Relaxed structures from a DFT study of vanadium (V, which isn't a vacancy) on Co's site in Co (P63/mmc)

They can include metastable forms and reference structures, such as a clean host or a free molecule. Learned potentials proposed many of the starting structures, and made any amorphous part.

A periodic cell (Co95V, net moment 157.4 μB), relaxed in RPBE:
96
Lattice="10.0649 0 0 -5.0325 8.7165 0 0 0 12.2159" pbc="T T T"
V 0.004 1.454 1.014
Co 2.539 1.453 1.013
Co 5.036 1.452 1.013
Co 7.534 1.453 1.013
Co 1.27 3.65 1.013
Co 3.779 3.634 1.013
Co 6.293 3.634 1.013
Co -1.263 3.65 1.013
Co -2.511 5.813 1.013
Co 0.003 5.816 1.013
Co 2.518 5.813 1.013
Co 5.036 5.811 1.013
Co -3.76 7.976 1.013
Co -1.252 7.99 1.013
Co 1.259 7.99 1.013
Co 3.767 7.976 1.013
Co 3.78 0.727 3.05
Co 6.292 0.727 3.05
Co 2.512 2.902 3.04
Co 5.036 2.906 3.049
Co 7.56 2.903 3.04
Co -1.255 5.088 3.05
Co 1.262 5.088 3.05
Co 3.777 5.086 3.049
Co 6.295 5.086 3.049
Co -2.511 7.263 3.05
Co 2.518 7.263 3.05
Co 5.036 7.274 3.04
Co 1.274 0.721 3.063
Co 8.798 0.721 3.063
Co 0.004 2.921 3.063
Co 0.004 7.265 3.051
Co 0.004 1.454 5.074
Co 2.522 1.456 5.09
Co 5.036 1.454 5.086
Co 7.55 1.456 5.09
Co -1.257 3.634 5.09
Co 1.264 3.634 5.09
Co 3.778 3.633 5.081
Co 6.294 3.633 5.081
Co -2.513 5.812 5.086
Co 0.004 5.812 5.085
Co 2.52 5.812 5.086
Co 5.036 5.812 5.081
Co -3.771 7.989 5.09
Co -1.255 7.992 5.085
Co 1.262 7.992 5.085
Co 3.779 7.989 5.09
Co 1.262 0.728 7.12
Co 3.778 0.726 7.12
Co 6.294 0.726 7.121
Co 8.811 0.728 7.121
Co 0.004 2.907 7.121
Co 2.521 2.907 7.12
Co 5.036 2.907 7.12
Co 7.551 2.908 7.121
Co -1.253 5.086 7.121
Co 1.261 5.086 7.121
Co 3.779 5.086 7.12
Co 6.294 5.086 7.121
Co -2.512 7.266 7.121
Co 0.004 7.265 7.12
Co 2.519 7.266 7.121
Co 5.036 7.264 7.121
Co 0.004 1.454 9.168
Co 2.522 1.456 9.152
Co 5.036 1.454 9.156
Co 7.55 1.456 9.152
Co -1.257 3.634 9.152
Co 1.264 3.634 9.152
Co 3.778 3.633 9.161
Co 6.294 3.633 9.161
Co -2.513 5.812 9.156
Co 0.004 5.812 9.156
Co 2.52 5.812 9.156
Co 5.036 5.812 9.161
Co -3.771 7.989 9.152
Co -1.255 7.992 9.156
Co 1.262 7.992 9.157
Co 3.779 7.989 9.152
Co 1.274 0.721 11.178
Co 3.78 0.727 11.191
Co 6.292 0.727 11.191
Co 8.798 0.721 11.178
Co 0.004 2.921 11.178
Co 2.512 2.902 11.201
Co 5.036 2.906 11.192
Co 7.56 2.902 11.202
Co -1.255 5.088 11.191
Co 1.262 5.088 11.191
Co 3.777 5.086 11.192
Co 6.295 5.086 11.193
Co -2.511 7.263 11.191
Co 0.004 7.265 11.19
Co 2.518 7.263 11.191
Co 5.036 7.274 11.202

A periodic cell (Co95V, net moment 152.6 μB), relaxed in RPBE:
96
Lattice="10.0649 0 0 -5.0325 8.7165 0 0 0 12.2159" pbc="T T T"
V 0 1.453 1.018
Co 2.535 1.452 1.018
Co 5.032 1.451 1.018
Co 7.53 1.452 1.018
Co -1.267 3.648 1.018
Co 1.267 3.648 1.018
Co 3.775 3.632 1.018
Co 6.29 3.632 1.018
Co -2.515 5.812 1.018
Co 0 5.814 1.018
Co 2.515 5.812 1.018
Co 5.032 5.81 1.018
Co -3.764 7.974 1.018
Co -1.256 7.989 1.018
Co 1.256 7.989 1.018
Co 3.764 7.974 1.018
Co 2.509 2.901 3.045
Co 7.556 2.901 3.045
Co 5.032 7.273 3.045
Co 1.27 0.719 3.069
Co 3.777 0.726 3.055
Co 6.288 0.726 3.055
Co 8.795 0.719 3.069
Co 0 2.92 3.069
Co 5.032 2.905 3.054
Co -1.259 5.087 3.055
Co 1.259 5.087 3.055
Co 3.774 5.085 3.054
Co 6.291 5.085 3.054
Co -2.515 7.262 3.055
Co 0 7.264 3.056
Co 2.515 7.262 3.055
Co 0 1.453 5.078
Co 2.518 1.455 5.095
Co 5.032 1.453 5.091
Co 7.547 1.455 5.095
Co -1.261 3.633 5.095
Co 1.261 3.633 5.095
Co 3.775 3.632 5.086
Co 6.29 3.632 5.086
Co -2.516 5.811 5.091
Co 0 5.81 5.09
Co 2.516 5.811 5.091
Co 5.032 5.811 5.086
Co -3.775 7.987 5.095
Co -1.259 7.99 5.09
Co 1.259 7.99 5.09
Co 3.775 7.987 5.095
Co 1.258 0.727 7.126
Co 3.774 0.725 7.126
Co 6.291 0.725 7.126
Co 8.807 0.727 7.126
Co 0 2.905 7.126
Co 2.517 2.906 7.126
Co 5.032 2.906 7.126
Co 7.548 2.906 7.126
Co -1.257 5.085 7.126
Co 1.257 5.085 7.126
Co 3.775 5.084 7.126
Co 6.29 5.084 7.126
Co -2.515 7.264 7.126
Co 0 7.264 7.126
Co 2.515 7.264 7.126
Co 5.032 7.262 7.126
Co 0 1.453 9.173
Co 2.518 1.455 9.157
Co 5.032 1.453 9.161
Co 7.547 1.455 9.157
Co -1.261 3.633 9.157
Co 1.261 3.633 9.157
Co 3.775 3.632 9.166
Co 6.29 3.632 9.166
Co -2.516 5.811 9.161
Co 0 5.81 9.161
Co 2.516 5.811 9.161
Co 5.032 5.811 9.166
Co -3.775 7.987 9.157
Co -1.259 7.99 9.161
Co 1.259 7.99 9.161
Co 3.775 7.987 9.157
Co 1.27 0.719 11.183
Co 3.777 0.726 11.197
Co 6.288 0.726 11.197
Co 8.795 0.719 11.183
Co 0 2.92 11.183
Co 2.509 2.901 11.207
Co 5.032 2.905 11.198
Co 7.556 2.901 11.207
Co -1.259 5.087 11.197
Co 1.259 5.087 11.197
Co 3.774 5.085 11.198
Co 6.291 5.085 11.198
Co -2.515 7.262 11.197
Co 0 7.264 11.196
Co 2.515 7.262 11.197
Co 5.032 7.273 11.207

A periodic cell (Co95V, net moment 145.8 μB), relaxed in PBEsol:
96
Lattice="9.825 0 0 -4.9125 8.5087 0 0 0 11.9028" pbc="T T T"
V 0 1.418 0.992
Co 2.472 1.419 0.992
Co 4.912 1.416 0.992
Co 7.353 1.419 0.992
Co 3.685 3.546 0.992
Co 6.14 3.546 0.992
Co -1.237 3.559 0.992
Co 1.237 3.559 0.992
Co -2.454 5.674 0.992
Co 0 5.674 0.992
Co 2.454 5.674 0.992
Co 4.912 5.672 0.992
Co -3.677 7.785 0.992
Co -1.227 7.799 0.992
Co 1.227 7.799 0.992
Co 3.677 7.785 0.992
Co 1.239 0.703 2.988
Co 3.686 0.709 2.977
Co 6.139 0.709 2.977
Co 8.586 0.703 2.988
Co 0 2.849 2.988
Co 2.449 2.832 2.968
Co 4.912 2.835 2.976
Co 7.376 2.832 2.968
Co -1.229 4.965 2.977
Co 1.229 4.965 2.977
Co 3.684 4.964 2.976
Co 6.141 4.964 2.976
Co -2.455 7.089 2.977
Co 0 7.091 2.977
Co 2.455 7.089 2.977
Co 4.912 7.099 2.968
Co 0 1.418 4.948
Co 2.458 1.42 4.964
Co 4.912 1.419 4.96
Co 7.367 1.42 4.964
Co -1.23 3.546 4.964
Co 1.23 3.546 4.964
Co 3.684 3.545 4.956
Co 6.141 3.545 4.956
Co -2.457 5.672 4.96
Co 0 5.672 4.96
Co 2.457 5.672 4.96
Co 4.912 5.673 4.956
Co -3.685 7.797 4.964
Co -1.229 7.8 4.96
Co 1.229 7.8 4.96
Co 3.685 7.797 4.964
Co 1.227 0.71 6.943
Co 3.684 0.709 6.943
Co 6.141 0.709 6.943
Co 8.598 0.71 6.943
Co 0 2.835 6.943
Co 2.457 2.837 6.943
Co 4.912 2.837 6.943
Co 7.368 2.837 6.943
Co -1.228 4.964 6.943
Co 1.228 4.964 6.943
Co 3.685 4.963 6.943
Co 6.14 4.963 6.943
Co -2.456 7.091 6.943
Co 0 7.091 6.943
Co 2.456 7.091 6.943
Co 4.912 7.09 6.943
Co 0 1.418 8.938
Co 2.458 1.42 8.923
Co 4.912 1.419 8.927
Co 7.367 1.42 8.923
Co -1.23 3.546 8.923
Co 1.23 3.546 8.923
Co 3.684 3.545 8.931
Co 6.141 3.545 8.931
Co -2.457 5.672 8.927
Co 0 5.672 8.927
Co 2.457 5.672 8.927
Co 4.912 5.673 8.931
Co -3.685 7.797 8.923
Co -1.229 7.8 8.927
Co 1.229 7.8 8.927
Co 3.685 7.797 8.923
Co 1.239 0.703 10.898
Co 3.686 0.709 10.91
Co 6.139 0.709 10.91
Co 8.586 0.703 10.898
Co 0 2.849 10.898
Co 2.449 2.832 10.919
Co 4.912 2.835 10.911
Co 7.376 2.832 10.919
Co -1.229 4.965 10.91
Co 1.229 4.965 10.91
Co 3.684 4.964 10.911
Co 6.141 4.964 10.911
Co -2.455 7.089 10.91
Co 0 7.091 10.91
Co 2.455 7.089 10.91
Co 4.912 7.099 10.919
